Relaxed point defects in HgSrCs4F8 (P4/mbm)

Each is one defect in a periodic cell, named by the atoms that it adds and removes. Nearby atoms may have rearranged, and its site needn't be the most stable one. Unless it was free, the lattice is the bulk crystal's, which may come from another functional.

Cs in place of one F atom (Cs33F63Hg8Sr8, charge +2), relaxed in r2SCAN:
112
Lattice="13.2105 0 0 0 13.2105 0 0 0 14.8498" pbc="T T T"
F 8.252 4.949 0.043
Hg 9.905 6.587 0.049
F 1.651 11.547 0.044
Hg 3.282 13.208 0.047
Hg 9.924 0.017 0.124
F 5.107 1.493 0.114
F 8.269 1.664 0.112
Hg 6.593 3.32 0.056
F 8.246 8.248 0.104
F 11.398 8.412 0.112
Hg 0.015 9.897 0.058
Hg 6.597 9.901 0.119
F 4.945 11.55 0.1
F 8.263 11.567 0.113
F 11.572 11.573 0.112
F 11.582 1.673 0.239
F 4.944 8.245 0.29
F 0.315 3.611 2.014
Cs 3.39 3.189 2.131
Cs 9.83 3.307 2.132
F 2.983 6.266 2.055
Cs 13.106 6.688 2.129
Cs 0.007 13.126 2.134
Cs 6.693 6.609 2.153
Cs 3.305 9.992 2.151
Cs 9.86 9.96 2.177
Cs 6.65 13.167 2.179
F 3.14 0.056 2.26
F 6.521 3.485 2.269
F 9.983 6.438 2.261
F 0.18 9.813 2.27
F 6.649 9.96 2.352
F 9.899 13.201 2.364
F 0.174 0.125 4.968
Cs 13.189 3.289 4.984
F 10.018 3.461 4.969
Cs 3.207 6.51 5.041
F 6.454 6.706 4.984
F 3.396 9.758 4.983
F 6.578 0.171 5.082
F 3.364 3.224 5.107
F 13.14 6.657 5.107
F 10.058 9.866 5.082
Cs 3.315 0.105 5.181
Cs 6.483 3.291 5.194
Cs 10.005 6.613 5.182
Cs 13.193 9.781 5.194
Cs 6.592 9.897 5.219
Cs 9.839 13.151 5.24
F 11.692 1.785 7.231
F 1.229 4.533 7.273
Sr 0.015 13.204 7.35
Sr 9.901 3.318 7.353
F 8.02 4.745 7.392
F 4.631 5.262 7.381
Sr 6.578 6.611 7.368
F 1.956 7.942 7.381
F 8.46 8.037 7.381
Sr 3.31 9.884 7.366
F 1.443 11.324 7.396
F 8.113 11.416 7.435
F 4.737 11.765 7.371
Sr 6.577 0.022 7.493
F 8.417 1.497 7.491
Sr 3.249 3.346 7.546
Sr 0.045 6.554 7.548
Sr 9.927 9.88 7.493
F 11.402 11.718 7.475
F 1.893 1.4 7.628
F 11.312 5.195 7.625
F 5.245 8.548 7.624
F 5.129 1.9 7.659
F 11.812 8.439 7.661
Cs 12.977 3.07 9.54
Cs 3.648 6.956 9.645
Cs 6.821 3.294 9.698
Cs 9.695 6.564 9.683
Cs 13.203 10.128 9.702
Cs 3.267 13.001 9.682
Cs 9.899 13.203 9.728
F 9.894 3.216 9.805
F 6.665 6.542 9.817
F 3.239 9.98 9.816
Cs 6.674 9.976 9.772
F 13.115 13.199 9.802
F 9.854 9.888 9.923
F 6.573 13.16 9.924
F 3.099 3.625 9.975
F 0.321 6.397 9.979
Cs 1.69 4.979 12.036
Cs 4.079 2.504 12.46
Cs 12.411 7.385 12.467
F 12.964 3.045 12.616
F 9.934 0.015 12.717
F 6.826 3.23 12.669
F 9.681 6.647 12.658
F 3.618 6.922 12.679
F 6.585 9.879 12.721
F 13.14 10.128 12.669
F 3.339 12.982 12.658
Cs 9.878 3.258 12.8
Cs 6.656 6.635 12.81
Cs 3.334 9.959 12.81
Cs 13.168 13.175 12.796
Cs 9.751 10.076 12.864
Cs 6.775 13.052 12.865
F 1.897 1.945 14.544
F 4.624 4.692 14.541
F 11.851 5.197 14.547
F 1.397 7.938 14.547
Hg 13.192 3.281 14.772
Hg 3.339 6.638 14.826

Cs in place of one F atom (Cs33F63Hg8Sr8, charge +1, atomic moments summing to 0.7 μB), loosely relaxed in r2SCAN:
112
Lattice="13.2105 0 0 0 13.2105 0 0 0 14.8498" pbc="T T T"
Hg 10.012 0.101 0.023
F 8.236 4.971 0.021
Hg 6.59 9.891 0.034
F 1.677 11.532 0.018
F 8.29 11.592 0.006
F 8.332 1.687 0.093
Hg 6.652 3.295 0.098
Hg 9.848 6.648 0.094
F 4.887 8.185 0.06
F 8.203 8.252 0.079
Hg 13.205 9.956 0.1
F 4.957 11.508 0.077
F 11.601 11.638 0.082
Hg 3.345 13.147 0.096
F 5.123 1.508 0.177
F 11.415 8.429 0.178
Cs 0.045 0.2 2.048
Cs 10.11 3.344 2.047
F 3.022 6.33 2.114
Cs 6.574 6.584 2.107
Cs 3.284 9.873 2.109
Cs 9.84 10.014 2.125
Cs 6.712 13.15 2.123
Cs 3.316 3.189 2.206
Cs 13.096 6.626 2.207
F 9.967 0.051 2.268
F 0.156 3.447 2.271
F 6.478 3.441 2.3
F 9.884 6.584 2.337
F 0.151 9.798 2.302
F 6.618 9.917 2.267
F 3.286 13.18 2.34
F 9.999 3.406 4.95
F 0.146 0.144 4.955
F 6.554 0.124 5.009
F 6.356 6.712 4.994
F 3.396 9.62 4.993
F 9.999 9.807 5.008
Cs 6.516 3.247 5.141
Cs 3.268 6.568 5.067
Cs 13.136 9.81 5.134
Cs 6.58 9.877 5.126
Cs 9.869 0 5.154
Cs 3.279 0.169 5.18
Cs 13.205 3.303 5.164
F 3.188 3.401 5.181
F 0.081 6.501 5.177
Cs 10.044 6.581 5.183
F 11.517 1.614 7.217
Sr 9.833 3.308 7.326
F 7.95 4.714 7.293
F 1.387 11.238 7.292
F 8.064 11.37 7.346
F 11.373 11.683 7.33
F 4.635 11.841 7.328
Sr 0 13.138 7.324
Sr 6.552 0.003 7.41
F 8.367 1.484 7.394
F 5.096 1.879 7.441
Sr 6.589 6.623 7.371
F 8.528 7.948 7.354
Sr 3.313 9.896 7.363
Sr 9.908 9.856 7.411
F 11.79 8.404 7.463
F 1.757 1.508 7.605
Sr 3.265 3.361 7.612
F 11.425 5.055 7.565
F 4.583 5.346 7.588
Sr 0.06 6.565 7.607
F 2.044 7.887 7.596
F 5.348 8.657 7.606
F 1.291 4.592 8.153
Cs 12.62 2.705 9.587
Cs 6.696 3.252 9.732
Cs 9.862 6.609 9.73
Cs 13.155 9.99 9.738
Cs 9.816 13.115 9.661
Cs 3.338 13.156 9.737
F 9.776 3.225 9.776
F 6.766 6.609 9.818
Cs 3.951 7.256 9.795
F 9.833 9.965 9.84
F 3.308 10.066 9.811
Cs 6.772 10.066 9.777
F 6.627 13.136 9.842
F 13.073 13.055 9.77
F 3.59 3.128 10.006
F 13.022 6.854 10.003
Cs 1.647 4.943 11.037
F 13.103 3.183 12.372
F 9.951 0.034 12.619
F 3.316 6.633 12.599
F 6.554 9.847 12.646
F 6.719 3.206 12.698
F 9.781 6.777 12.663
F 13.12 10.004 12.698
F 3.477 13.073 12.663
Cs 0.007 0.058 12.828
Cs 9.974 3.305 12.83
Cs 6.661 6.585 12.833
Cs 3.288 9.957 12.833
Cs 9.859 10.029 12.828
Cs 6.73 13.16 12.83
Cs 3.782 2.79 12.861
Cs 12.705 7.082 12.863
Hg 0.293 3.592 14.73
F 1.813 1.643 14.816
F 11.697 1.787 14.839
F 4.818 4.843 14.781
F 11.555 5.115 14.816
Hg 3.216 6.521 14.798
F 1.537 8.119 14.79

Cs in place of one Sr atom (Cs33F64Hg8Sr7, charge -1), relaxed in r2SCAN:
112
Lattice="13.2105 0 0 0 13.2105 0 0 0 14.8498" pbc="T T T"
F 4.973 1.651 0.001
F 11.514 1.692 -0.001
F 1.651 8.235 -0.001
F 8.253 8.259 -0.001
F 11.541 8.259 0.001
Hg 0 9.891 -0.001
F 11.516 11.514 -0.001
Cs 0.001 13.209 1.93
Cs 6.606 -0.001 2.083
Cs 3.326 3.298 2.078
Cs 9.91 3.325 2.077
Cs 6.605 6.604 2.08
Cs 13.209 6.606 2.084
Cs 3.3 9.881 2.078
Cs 9.883 9.908 2.078
F 3.344 0.017 2.22
F 6.606 3.322 2.23
F 13.192 3.347 2.219
F 3.322 6.608 2.232
F 9.888 6.599 2.231
F 0.018 9.864 2.222
F 6.605 9.887 2.231
F 9.856 13.19 2.217
F 13.175 0.004 4.609
F 9.799 3.324 4.99
F 3.33 3.417 4.988
F -0.001 6.594 4.999
F 6.604 6.605 4.996
F 9.874 9.785 4.987
F 3.414 9.885 4.99
F 6.58 13.206 4.997
Cs 10.003 0.132 5.085
Cs 0.131 3.219 5.09
Cs 6.626 3.288 5.083
Cs 3.286 6.584 5.088
Cs 9.912 6.621 5.086
Cs 6.586 9.917 5.086
Cs 13.072 10.001 5.093
Cs 3.225 13.07 5.091
Sr 6.605 0.001 7.423
Cs 13.208 0.011 7.423
F 2.4 1.268 7.417
F 8.565 1.368 7.419
F 5.398 2.057 7.424
F 11.945 2.41 7.433
Sr 3.386 3.345 7.422
Sr 9.862 3.383 7.426
F 7.859 4.621 7.416
F 1.383 4.659 7.423
F 4.621 5.351 7.427
F 11.146 5.397 7.424
Sr 6.605 6.603 7.425
Sr 13.205 6.602 7.424
F 2.044 7.823 7.423
F 8.586 7.858 7.428
F 5.351 8.585 7.421
F 11.837 8.56 7.423
Sr 3.349 9.822 7.424
Sr 9.824 9.859 7.42
F 1.284 10.829 7.422
F 7.822 11.159 7.42
F 4.659 11.828 7.432
F 10.825 11.927 7.414
Cs 9.979 0.118 9.753
Cs 0.141 3.214 9.761
Cs 6.624 3.294 9.759
Cs 3.283 6.585 9.758
Cs 9.917 6.626 9.762
Cs 6.586 9.921 9.755
Cs 13.081 9.995 9.754
Cs 3.201 13.064 9.756
F 6.631 13.204 9.849
F 9.781 3.331 9.859
F 3.318 3.413 9.856
F 6.605 6.601 9.852
F 13.209 6.605 9.85
F 9.88 9.802 9.855
F 3.413 9.874 9.858
F 0.02 13.191 10.237
F 3.349 0.017 12.625
F 6.594 3.317 12.612
F 13.19 3.346 12.626
F 3.319 6.604 12.613
F 9.89 6.608 12.613
F 0.018 9.861 12.627
F 6.607 9.886 12.611
F 9.863 13.192 12.625
Cs 3.328 3.297 12.769
Cs 9.911 3.324 12.767
Cs -0.001 6.605 12.762
Cs 6.604 6.604 12.766
Cs 3.296 9.88 12.769
Cs 9.885 9.907 12.768
Cs 6.604 13.209 12.763
Cs 13.208 -0.001 12.917
Hg 3.318 -0.001 14.847
F 1.694 1.695 14.847
F 8.259 1.667 14.845
Hg 6.611 3.307 14.846
Hg 13.209 3.318 14.848
F 1.667 4.949 14.848
F 4.957 4.95 14.848
F 8.26 4.955 14.844
F 11.557 4.972 14.847
Hg 3.307 6.597 14.847
Hg 9.901 6.61 14.847
F 4.949 8.251 14.846
Hg 6.598 9.9 14.846
F 1.695 11.515 14.848
F 4.95 11.541 14.848
F 8.236 11.555 14.846
Hg 9.891 13.208 14.846

Cs in place of one Hg atom (Cs33F64Hg7Sr8, charge -1), relaxed in r2SCAN:
112
Lattice="13.2105 0 0 0 13.2105 0 0 0 14.8498" pbc="T T T"
F 8.18 1.644 0.009
Hg 6.608 9.894 0.014
Hg 13.206 9.952 0.03
F 5.003 1.664 0.064
Hg 3.366 6.697 0.068
F 8.281 8.283 0.111
F 1.675 8.363 0.099
F 8.232 11.533 0.083
F 1.637 11.565 0.105
Hg 3.38 13.154 0.17
F 1.744 5.296 0.524
F 1.948 1.489 0.796
Cs 9.79 3.302 2.049
Cs 12.99 0.013 2.126
Cs 6.696 6.62 2.091
Cs 13.057 6.77 2.125
Cs 3.365 9.888 2.145
Cs 9.911 9.925 2.081
Cs 6.679 13.209 2.127
Cs 3.509 3.49 2.184
F 10.004 6.537 2.162
F 9.856 13.147 2.227
F 6.587 3.405 2.284
F 6.567 9.856 2.254
F 13.031 9.866 2.307
F 3.702 6.763 2.364
F 3.784 12.821 2.418
F 12.523 2.92 2.623
F 3.138 3.253 5.05
F 9.58 3.299 5.019
F 0.21 6.645 5.034
F 6.8 6.609 5.024
F 9.671 9.75 4.98
F 0.202 13.112 5.032
F 6.886 13.108 5.034
Cs 3.218 0.094 5.114
Cs 9.912 0.188 5.075
Cs 6.594 3.435 5.148
Cs 9.868 6.626 5.08
F 3.115 9.8 5.072
Cs 0.056 9.99 5.145
Cs 6.606 9.971 5.107
Cs 0.06 3.387 5.181
Cs 3.275 6.72 5.162
F 5.18 1.87 7.234
F 11.396 5.143 7.234
F 4.764 5.177 7.221
F 11.311 11.784 7.153
F 11.71 1.838 7.255
F 5.199 8.536 7.327
F 11.793 8.5 7.303
F 4.666 11.865 7.264
Sr 9.884 3.325 7.401
Sr 0.013 6.636 7.44
Sr 6.604 6.641 7.428
Sr 9.894 9.908 7.369
Sr 6.602 13.203 7.414
Sr 13.185 13.208 7.424
Sr 3.328 3.309 7.454
F 8.526 7.996 7.535
Sr 3.312 9.949 7.472
F 1.426 11.358 7.54
F 8.452 1.455 7.604
F 8.033 4.773 7.565
F 1.548 4.852 7.624
F 8.004 11.308 7.591
F 1.777 1.527 7.658
F 1.868 8.086 7.68
Cs 13.11 3.326 9.638
Cs 6.654 3.194 9.688
Cs 3.351 6.5 9.746
Cs 9.946 6.575 9.713
Cs 13.16 9.887 9.71
Cs 9.914 13.092 9.689
Cs 3.294 0.01 9.799
F 6.381 0.035 9.818
F 3.706 3.406 9.819
F 10.022 3.41 9.806
F 13.01 6.617 9.847
F 6.395 6.722 9.819
Cs 6.598 9.868 9.766
F 10.087 9.956 9.778
F 12.932 12.989 9.802
F 3.522 10.088 9.87
F 0.803 2.612 12.08
F 9.499 6.932 12.459
F 9.484 13.014 12.472
F 6.624 3.259 12.554
F 3.211 6.652 12.612
F 0.148 9.882 12.585
F 6.651 9.896 12.622
Cs 3.488 3.215 12.731
Cs 9.69 3.212 12.679
Cs 6.544 6.614 12.724
Cs 9.852 9.929 12.719
Cs 0.127 13.084 12.706
F 3.336 13.168 12.711
Cs 0.146 6.823 12.752
Cs 3.296 9.95 12.785
Cs 6.511 13.185 12.761
F 11.385 5.161 14.139
F 11.343 1.429 14.371
Cs 0.072 3.269 14.735
Hg 9.863 6.661 14.712
F 4.97 8.265 14.748
Hg 6.599 3.321 14.847
F 4.988 4.982 14.786
F 8.215 4.968 14.782
F 11.564 8.307 14.771
F 4.958 11.519 14.78
F 11.52 11.51 14.768
Hg 9.805 13.139 14.764

Sr in place of one F atom (Cs32F63Hg8Sr9, charge +3), relaxed in r2SCAN:
112
Lattice="13.2105 0 0 0 13.2105 0 0 0 14.8498" pbc="T T T"
F 4.962 1.64 0.002
Hg 3.271 6.638 0.041
F 11.565 11.592 0.036
Hg 6.622 3.273 0.052
F 11.598 8.284 0.118
Hg 9.947 13.185 0.082
F 11.515 1.577 0.183
Hg 13.18 9.931 0.163
F 1.618 11.505 0.17
F 8.307 11.656 0.194
F 8.339 1.562 0.345
F 1.609 8.329 0.307
Cs 9.681 9.693 1.916
Cs 0.231 0.184 2.009
Cs 3.319 3.344 2.036
Cs 13.151 6.435 2.019
Cs 3.556 9.959 2.037
Cs 6.443 0.01 2.101
Cs 9.914 3.448 2.088
Cs 6.57 6.56 2.053
F 3.342 0.016 2.203
F 0.032 3.296 2.209
F 9.86 6.571 2.193
F 6.607 9.907 2.207
F 6.565 3.349 2.28
F 3.297 6.593 2.291
F 12.809 10.124 2.55
F 10.638 12.637 2.873
Sr 11.689 11.209 4.363
Cs 1.073 9.011 4.727
F 9.918 9.763 4.915
F 0.044 6.425 5.014
Cs 3.454 0.223 5.062
F 6.451 0.279 5.088
Cs 9.287 0.58 5.073
F 3.27 3.316 5.088
F 9.742 3.445 5.053
Cs 0.068 3.537 5.126
Cs 9.805 6.511 5.111
F 6.581 6.644 5.14
F 3.747 9.663 5.136
Cs 6.717 9.743 5.129
Cs 3.55 6.333 5.16
Cs 6.505 3.434 5.253
F 0.521 12.052 5.28
F 11.154 11.984 6.625
F 12.188 8.958 6.985
F 11.788 1.819 7.092
F 8.103 11.388 7.302
F 1.799 1.337 7.384
F 11.378 5.24 7.434
Sr 13.196 6.749 7.423
F 2.021 8.031 7.366
Sr 10 9.943 7.374
F 4.499 11.965 7.36
Sr 13.128 13.161 7.391
Sr 3.23 3.286 7.525
Sr 9.955 3.333 7.475
F 8.131 4.798 7.515
F 1.47 4.885 7.486
F 8.612 8.043 7.491
Sr 3.496 9.867 7.529
Sr 6.534 13.194 7.512
F 8.319 1.588 7.641
F 4.818 5.088 7.557
Sr 6.663 6.622 7.58
F 5.092 1.854 7.66
F 5.364 8.592 7.884
F 10.098 10.098 9.745
F 2.795 10.393 9.716
F 12.94 12.788 9.669
Cs 9.838 0.025 9.773
Cs 3.431 0.143 9.838
Cs 6.656 3.333 9.772
Cs 13.16 3.498 9.76
Cs 9.867 6.448 9.818
Cs 3.209 6.462 9.784
F 13.187 6.684 9.827
F 10.09 3.316 9.87
F 3.068 3.384 9.913
Cs 13.152 9.786 9.929
Cs 7.011 9.927 9.851
F 6.597 12.973 9.895
F 6.811 6.464 9.958
F 9.88 0.016 12.61
F 13.101 3.128 12.594
F 10.04 6.776 12.617
F 6.786 10.019 12.642
F 3.151 13.131 12.633
F 6.713 3.163 12.685
F 3.191 6.756 12.654
F 0.006 9.883 12.714
Cs 13.176 13.149 12.708
Cs 6.682 0.002 12.826
Cs 9.902 3.191 12.814
Cs 3.305 3.298 12.816
Cs 6.545 6.585 12.82
Cs 0.004 6.691 12.832
Cs 3.196 9.938 12.757
Cs 9.993 9.946 12.776
F 1.664 1.673 14.789
Hg 13.196 3.284 14.804
F 8.262 4.922 14.817
F 11.546 4.919 14.802
F 1.628 4.97 14.798
F 4.927 4.954 14.838
Hg 9.903 6.591 14.808
F 8.197 8.2 14.766
F 4.924 8.289 14.836
Hg 6.618 9.924 14.825
F 4.963 11.563 14.799
Hg 3.296 13.201 14.823

Sr in place of one Cs atom (Cs31F64Hg8Sr9, charge +1), relaxed in r2SCAN:
112
Lattice="13.2105 0 0 0 13.2105 0 0 0 14.8498" pbc="T T T"
Hg 3.292 0.011 0.025
Hg 9.917 0.007 0.004
F 4.938 1.668 0.008
F 8.27 1.663 0.005
Hg 6.607 3.302 0.007
F 4.943 4.941 0.003
F 8.274 4.937 0.006
Hg 3.295 6.596 0.004
Hg 9.92 6.593 0.026
F 1.643 8.245 0.006
F 11.573 8.242 0.009
Hg 0.001 9.907 0.007
F 1.641 11.571 0.007
F 11.571 11.57 0.006
F 1.623 1.681 0.18
F 11.584 1.679 0.157
Hg 0 3.301 0.197
F 1.626 4.925 0.153
F 11.588 4.921 0.179
Cs 6.626 6.637 2.029
Cs 3.336 9.927 2.032
Cs 9.877 9.889 2.032
Cs 6.587 13.176 2.03
Cs 3.309 3.297 2.142
Cs 9.903 3.308 2.142
Cs 13.204 6.607 2.141
Cs 0.007 13.206 2.141
F 3.321 6.615 2.238
F 6.608 9.911 2.202
F 9.891 13.195 2.238
F 6.608 3.305 2.271
F 9.871 6.637 2.267
F 0.002 9.908 2.269
F 3.342 13.174 2.266
F 0 3.302 2.62
F 6.642 0.016 4.969
F 0.156 0.776 5.048
F 2.534 3.155 5.049
F 10.679 3.441 5.049
F 13.05 5.828 5.047
F 6.567 6.605 4.971
F 3.294 9.859 4.97
F 9.921 9.952 4.97
Sr 0 3.302 5.124
Cs 6.603 3.299 5.125
Cs 3.424 6.717 5.062
Cs 0.002 9.903 5.121
Cs 6.606 9.904 5.132
Cs 9.785 13.096 5.062
Cs 3.283 0.024 5.162
Cs 9.928 6.578 5.163
F 8.499 1.513 7.22
F 5.106 1.888 7.234
F 1.054 4.356 7.248
F 8.104 4.714 7.23
F 4.711 5.091 7.219
F 1.799 8.001 7.218
F 11.804 8.417 7.232
F 1.407 11.396 7.229
F 11.411 11.813 7.22
F 12.157 2.246 7.255
Sr 6.611 0.047 7.379
Sr 0.024 0.123 7.431
Sr 3.175 3.279 7.435
Sr 10.036 3.324 7.433
Sr 13.188 6.478 7.431
Sr 6.599 6.555 7.381
F 8.352 8.16 7.424
F 5.074 8.375 7.428
Sr 3.253 9.898 7.38
Sr 9.958 9.913 7.38
F 8.138 11.439 7.42
F 4.859 11.653 7.42
F 2.08 1.22 7.748
F 11.131 5.382 7.75
Cs 6.606 9.909 9.63
Cs 6.617 3.299 9.697
Cs 3.339 6.641 9.739
Cs 0 9.911 9.698
Cs 9.873 13.173 9.738
F 12.972 0.013 9.816
F 6.57 0.108 9.793
F 9.917 3.051 9.816
F 3.272 3.56 9.817
F 6.642 6.482 9.795
F 0.243 6.58 9.815
Cs 9.757 6.748 9.806
F 3.187 9.947 9.793
F 10.02 9.868 9.794
Cs 3.452 13.061 9.807
Cs 0.004 3.304 9.865
F 6.61 9.901 12.523
F 9.95 0.035 12.619
F 3.222 0.081 12.642
F 6.609 3.3 12.597
F 9.994 6.526 12.643
F 3.262 6.573 12.62
F -0.001 9.906 12.597
F 13.208 3.299 12.736
Cs 6.622 0.04 12.771
Cs 13.202 0.044 12.802
Cs 3.26 3.313 12.8
Cs 9.954 3.292 12.802
Cs 0.009 6.56 12.801
Cs 6.593 6.566 12.771
Cs 3.265 9.89 12.771
Cs 9.949 9.921 12.771
F 4.955 8.258 14.789
F 8.262 8.253 14.763
Hg 6.607 9.907 14.785
F 4.952 11.562 14.759
F 8.259 11.557 14.783

Hg in place of one F atom (Cs32F63Hg9Sr8, charge +1), loosely relaxed in r2SCAN:
112
Lattice="13.2105 0 0 0 13.2105 0 0 0 14.8498" pbc="T T T"
F 5.043 1.559 0
F 8.26 1.672 0.001
F 1.764 1.762 0.002
Hg 12.976 3.069 -0.001
F 8.253 8.239 0.001
F 11.466 8.345 0
F 5.072 8.379 0.006
Hg 0.001 9.917 -0.001
Hg 6.663 9.968 0
F 1.649 11.559 0
F 4.931 11.554 -0.001
F 8.253 11.56 -0.001
F 11.572 11.558 -0.001
Hg 3.297 13.2 0.001
Hg 9.847 13.151 -0.001
Cs 9.84 3.288 2.106
Cs 6.671 6.617 2.108
Cs 9.865 9.943 2.098
Cs 3.312 9.975 2.109
Cs 13.19 13.145 2.107
Cs 6.639 13.171 2.098
Cs 3.596 3.012 2.236
F 13.017 3.111 2.211
F 3.496 6.797 2.212
Cs 12.915 6.898 2.234
F 6.614 3.303 2.257
F 9.892 6.6 2.257
F 13.206 9.923 2.258
F 6.655 9.967 2.262
F 3.301 13.202 2.26
F 9.854 13.16 2.259
F 6.618 0.019 5.01
F 3.267 3.317 5.017
F 9.86 3.302 5.008
F 0.016 6.578 5.017
F 6.646 6.588 5.008
F 3.286 9.949 5.009
F 9.93 9.918 5.009
F 0.001 13.171 5.008
Cs 0.017 3.322 5.1
Cs 3.289 6.595 5.106
Cs 6.616 9.919 5.148
Cs 9.886 13.189 5.137
Cs 6.677 3.282 5.162
Cs 9.838 6.587 5.164
Cs 13.189 9.979 5.164
Cs 3.284 13.143 5.167
Sr 0 0.021 7.424
Sr 6.602 0.003 7.425
F 1.92 1.387 7.426
F 8.483 1.436 7.426
F 5.209 1.906 7.422
F 11.854 1.943 7.425
Sr 3.302 3.302 7.423
Sr 9.934 3.299 7.423
F 1.39 4.693 7.422
F 8.068 4.754 7.423
F 4.691 5.214 7.42
F 11.3 5.221 7.42
Sr 0 6.605 7.424
Sr 6.593 6.601 7.423
F 1.912 7.989 7.424
F 8.458 8.054 7.425
F 5.196 8.496 7.426
F 11.818 8.51 7.426
Sr 3.298 9.891 7.424
Sr 9.917 9.904 7.424
F 1.451 11.363 7.424
F 8.062 11.36 7.425
F 4.75 11.756 7.424
F 11.345 11.786 7.423
Cs 0.018 3.324 9.748
Cs 6.674 3.282 9.684
Cs 3.294 6.597 9.74
Cs 9.838 6.583 9.683
Cs 6.617 9.919 9.702
Cs 13.189 9.981 9.685
Cs 3.285 13.143 9.682
Cs 9.885 13.187 9.711
F 6.615 0.017 9.839
F 3.274 3.32 9.829
F 9.865 3.31 9.838
F 0.014 6.569 9.831
F 6.642 6.584 9.838
F 9.929 9.923 9.839
F 3.284 9.951 9.839
F 0.001 13.168 9.84
Cs 3.595 3.009 12.611
F 13.02 3.109 12.636
F 6.615 3.294 12.587
F 9.888 6.613 12.587
F 3.5 6.801 12.635
Cs 12.913 6.899 12.612
F 13.202 9.926 12.589
F 6.653 9.963 12.588
F 3.297 13.203 12.591
F 9.849 13.164 12.59
Cs 9.839 3.286 12.741
Cs 6.673 6.62 12.738
Cs 3.313 9.976 12.74
Cs 13.192 13.145 12.742
Cs 6.638 13.171 12.749
Cs 9.864 9.943 12.751
F 11.438 1.532 14.846
Hg 6.614 3.304 14.847
F 4.845 4.84 14.845
Hg 1.654 4.956 14.848
F 8.256 4.951 14.845
F 11.663 5.063 14.845
Hg 9.894 6.601 14.847
Hg 3.536 6.839 14.848
F 1.536 8.147 14.847

Hg in place of one F atom (Cs32F63Hg9Sr8, charge +3), relaxed in r2SCAN:
112
Lattice="13.2105 0 0 0 13.2105 0 0 0 14.8498" pbc="T T T"
F 5.034 1.56 0
F 8.312 1.629 0
F 1.805 1.749 0
Hg 0.008 3.134 0
Hg 6.654 3.253 0
F 4.891 4.819 0.001
F 8.354 4.88 0
F 11.962 5.413 -0.001
Hg 3.46 6.581 0.001
Hg 9.865 6.628 0
F 4.973 8.145 -0.001
F 8.21 8.217 0
F 11.388 8.414 0
Hg 6.605 9.892 0
Hg 13.175 9.937 0
F 1.698 11.468 0
F 4.945 11.491 0
F 8.228 11.572 0.001
F 11.59 11.589 0.001
Hg 3.332 13.161 0
Hg 9.916 13.187 0
Cs 9.839 3.226 2.146
F 0.062 3.45 2.084
F 3.128 6.514 2.086
Cs 6.684 6.544 2.134
Cs 9.767 10.024 2.115
Cs 0.05 13.12 2.135
Cs 6.623 13.171 2.104
F 9.965 0.009 2.208
Cs 3.522 3.089 2.195
F 6.635 3.3 2.219
F 9.834 6.521 2.199
F 6.575 9.84 2.21
F 0.067 9.981 2.206
Cs 3.341 9.974 2.151
F 3.28 13.181 2.217
Cs 12.63 7.183 2.613
F 3.292 3.283 5.004
F 9.814 3.349 5.001
F 0.201 6.372 5.048
F 6.617 6.553 5
F 10.007 9.871 4.993
F 3.264 9.972 5
F 6.646 13.18 5.001
F 13.178 13.194 5.001
Cs 0.096 3.296 5.117
Cs 3.265 6.542 5.142
Cs 6.646 3.26 5.176
Cs 9.681 6.504 5.203
Cs 6.596 9.936 5.185
Cs 0.002 10.112 5.222
Cs 3.343 13.159 5.19
Cs 9.885 13.16 5.164
Sr 13.2 0.061 7.425
F 1.932 1.377 7.426
F 8.516 1.416 7.425
F 5.216 1.867 7.425
F 11.888 2.015 7.424
Sr 3.316 3.274 7.424
Sr 9.924 3.311 7.424
F 1.4 4.654 7.425
F 8.048 4.768 7.425
F 4.659 5.208 7.424
F 11.218 5.296 7.424
Sr 0.002 6.571 7.425
Sr 6.548 6.598 7.425
F 1.913 7.971 7.426
F 8.427 8.051 7.425
F 5.194 8.514 7.423
F 11.917 8.553 7.425
Sr 3.285 9.889 7.425
Sr 9.948 9.859 7.426
F 1.488 11.431 7.426
F 8.122 11.352 7.427
F 4.805 11.704 7.424
F 11.384 11.755 7.425
Sr 6.637 13.192 7.425
Cs 9.682 6.505 9.646
Cs 0.002 10.115 9.627
Cs 0.096 3.296 9.733
Cs 6.647 3.261 9.672
Cs 3.265 6.539 9.708
Cs 6.59 9.937 9.665
Cs 3.346 13.161 9.66
Cs 9.885 13.159 9.686
F 3.292 3.285 9.845
F 9.815 3.35 9.848
F 0.2 6.37 9.802
F 6.619 6.553 9.849
F 6.643 13.18 9.848
F 13.175 13.197 9.849
F 10.014 9.869 9.858
F 3.271 9.974 9.851
Cs 12.626 7.186 12.234
F 9.963 0.007 12.641
F 6.635 3.299 12.631
F 6.576 9.84 12.64
F 0.066 9.983 12.644
F 3.279 13.18 12.632
Cs 3.522 3.089 12.655
Cs 9.838 3.227 12.702
Cs 6.684 6.544 12.716
F 9.832 6.523 12.651
Cs 3.341 9.974 12.7
Cs 9.766 10.024 12.735
Cs 0.05 13.118 12.714
Cs 6.623 13.171 12.746
F 0.065 3.456 12.767
F 3.125 6.508 12.766
F 11.653 1.62 14.846
Hg 0.937 5.661 14.845
F 1.19 7.852 14.848
